Relaxed structures from a DFT study of AlHI2 adsorbed on Al-terminated RuAl(100)

They can include metastable forms and reference structures, such as a clean host or a free molecule. Learned potentials proposed many of the starting structures, and made any amorphous part.

A slab (Al49HI2Ru36), relaxed in rev-vdW-DF2 with the first 48 atoms held:
88
Lattice="10.7907 0 0 -4.1503 9.9606 0 0 0 25" pbc="T T F"
Al 0 0 6
Al 4.15 0.83 6
Al 8.3 1.66 6
Al 1.66 2.49 6
Al 5.81 3.32 6
Al -0.83 4.15 6
Al 3.32 4.98 6
Al 7.471 5.81 6
Al 0.83 6.64 6
Al 4.98 7.471 6
Al -1.66 8.3 6
Al 2.49 9.131 6
Ru 2.075 0.415 7.496
Ru 6.225 1.245 7.496
Ru -0.415 2.075 7.496
Ru 3.735 2.905 7.496
Ru 7.886 3.735 7.496
Ru 1.245 4.565 7.496
Ru 5.395 5.395 7.496
Ru -1.245 6.225 7.496
Ru 2.905 7.056 7.496
Ru 7.055 7.886 7.496
Ru 0.415 8.716 7.496
Ru 4.565 9.546 7.496
Al 0 0 8.993
Al 4.15 0.83 8.993
Al 8.3 1.66 8.993
Al 1.66 2.49 8.993
Al 5.81 3.32 8.993
Al -0.83 4.15 8.993
Al 3.32 4.98 8.993
Al 7.471 5.81 8.993
Al 0.83 6.64 8.993
Al 4.98 7.471 8.993
Al -1.66 8.3 8.993
Al 2.49 9.131 8.993
Ru 2.075 0.415 10.489
Ru 6.225 1.245 10.489
Ru -0.415 2.075 10.489
Ru 3.735 2.905 10.489
Ru 7.886 3.735 10.489
Ru 1.245 4.565 10.489
Ru 5.395 5.395 10.489
Ru -1.245 6.225 10.489
Ru 2.905 7.056 10.489
Ru 7.055 7.886 10.489
Ru 0.415 8.716 10.489
Ru 4.565 9.546 10.489
Al 4.152 0.811 11.96
Al 8.303 1.649 11.963
Al 1.659 2.492 11.957
Al 5.809 3.33 11.954
Al -0.828 4.15 11.956
Al 3.312 5.012 11.992
Al 7.463 5.809 11.952
Al 0.862 6.65 12.003
Al 4.948 7.472 12.003
Al -1.643 8.307 11.959
Al 2.498 9.101 12.014
Al 6.629 9.96 11.962
Ru 2.072 0.419 13.517
Ru 6.219 1.27 13.498
Ru -0.413 2.077 13.499
Ru 3.737 2.886 13.495
Ru 7.884 3.736 13.51
Ru 1.246 4.576 13.511
Ru 5.387 5.409 13.507
Ru -1.259 6.221 13.49
Ru 7.073 7.891 13.49
Ru 0.438 8.699 13.541
Ru 4.551 9.527 13.546
Ru 2.904 7.066 13.985
Al 10.782 0.004 14.774
Al 4.145 0.811 14.777
Al 8.312 1.66 14.775
Al 1.649 2.5 14.779
Al 5.811 3.341 14.775
Al -0.83 4.143 14.772
Al 3.345 4.849 14.824
Al 7.471 5.807 14.769
Al -1.652 8.304 14.771
Al 0.667 6.584 14.905
Al 5.154 7.486 14.904
Al 2.45 9.342 14.942
Al 2.847 7.345 16.47
H 2.511 9.033 16.696
I 0.827 6.408 17.875
I 5.074 7.253 17.873

A slab (Al49HI2Ru36), relaxed in rev-vdW-DF2 with the first 48 atoms held:
88
Lattice="10.7907 0 0 -4.1503 9.9606 0 0 0 25" pbc="T T F"
Al 0 0 6
Al 4.15 0.83 6
Al 8.3 1.66 6
Al 1.66 2.49 6
Al 5.81 3.32 6
Al -0.83 4.15 6
Al 3.32 4.98 6
Al 7.471 5.81 6
Al 0.83 6.64 6
Al 4.98 7.471 6
Al -1.66 8.3 6
Al 2.49 9.131 6
Ru 2.075 0.415 7.496
Ru 6.225 1.245 7.496
Ru -0.415 2.075 7.496
Ru 3.735 2.905 7.496
Ru 7.886 3.735 7.496
Ru 1.245 4.565 7.496
Ru 5.395 5.395 7.496
Ru -1.245 6.225 7.496
Ru 2.905 7.056 7.496
Ru 7.055 7.886 7.496
Ru 0.415 8.716 7.496
Ru 4.565 9.546 7.496
Al 0 0 8.993
Al 4.15 0.83 8.993
Al 8.3 1.66 8.993
Al 1.66 2.49 8.993
Al 5.81 3.32 8.993
Al -0.83 4.15 8.993
Al 3.32 4.98 8.993
Al 7.471 5.81 8.993
Al 0.83 6.64 8.993
Al 4.98 7.471 8.993
Al -1.66 8.3 8.993
Al 2.49 9.131 8.993
Ru 2.075 0.415 10.489
Ru 6.225 1.245 10.489
Ru -0.415 2.075 10.489
Ru 3.735 2.905 10.489
Ru 7.886 3.735 10.489
Ru 1.245 4.565 10.489
Ru 5.395 5.395 10.489
Ru -1.245 6.225 10.489
Ru 2.905 7.056 10.489
Ru 7.055 7.886 10.489
Ru 0.415 8.716 10.489
Ru 4.565 9.546 10.489
Al 4.155 0.827 11.979
Al 8.301 1.656 11.982
Al 1.662 2.489 11.968
Al 5.811 3.327 11.976
Al -0.84 4.157 11.973
Al 3.325 4.986 11.974
Al 7.479 5.804 11.986
Al 0.833 6.642 11.982
Al 4.985 7.467 11.987
Al -1.665 8.297 11.975
Al 2.48 9.138 11.981
Al 6.636 9.955 11.973
Ru 2.07 0.419 13.528
Ru 6.245 1.258 13.53
Ru -0.426 2.072 13.508
Ru 3.73 2.909 13.53
Ru 7.893 3.711 13.549
Ru 1.243 4.576 13.505
Ru 5.395 5.403 13.541
Ru -1.22 6.228 13.549
Ru 2.903 7.074 13.514
Ru 7.05 7.882 13.537
Ru 0.411 8.692 13.531
Ru 4.547 9.54 13.518
Al 10.768 0.001 14.791
Al 4.166 0.819 14.778
Al 1.637 2.506 14.786
Al 5.809 3.318 14.802
Al -0.815 4.141 14.8
Al 3.307 5.004 14.796
Al 7.485 5.801 14.796
Al -1.659 8.303 14.802
Al 8.321 1.63 14.945
Al 0.868 6.632 14.948
Al 4.98 7.471 14.904
Al 2.451 9.154 14.862
H 2.472 9.145 16.581
Al 3.846 8.281 17.15
I 1.437 6.361 17.633
I 8.764 1.216 17.651
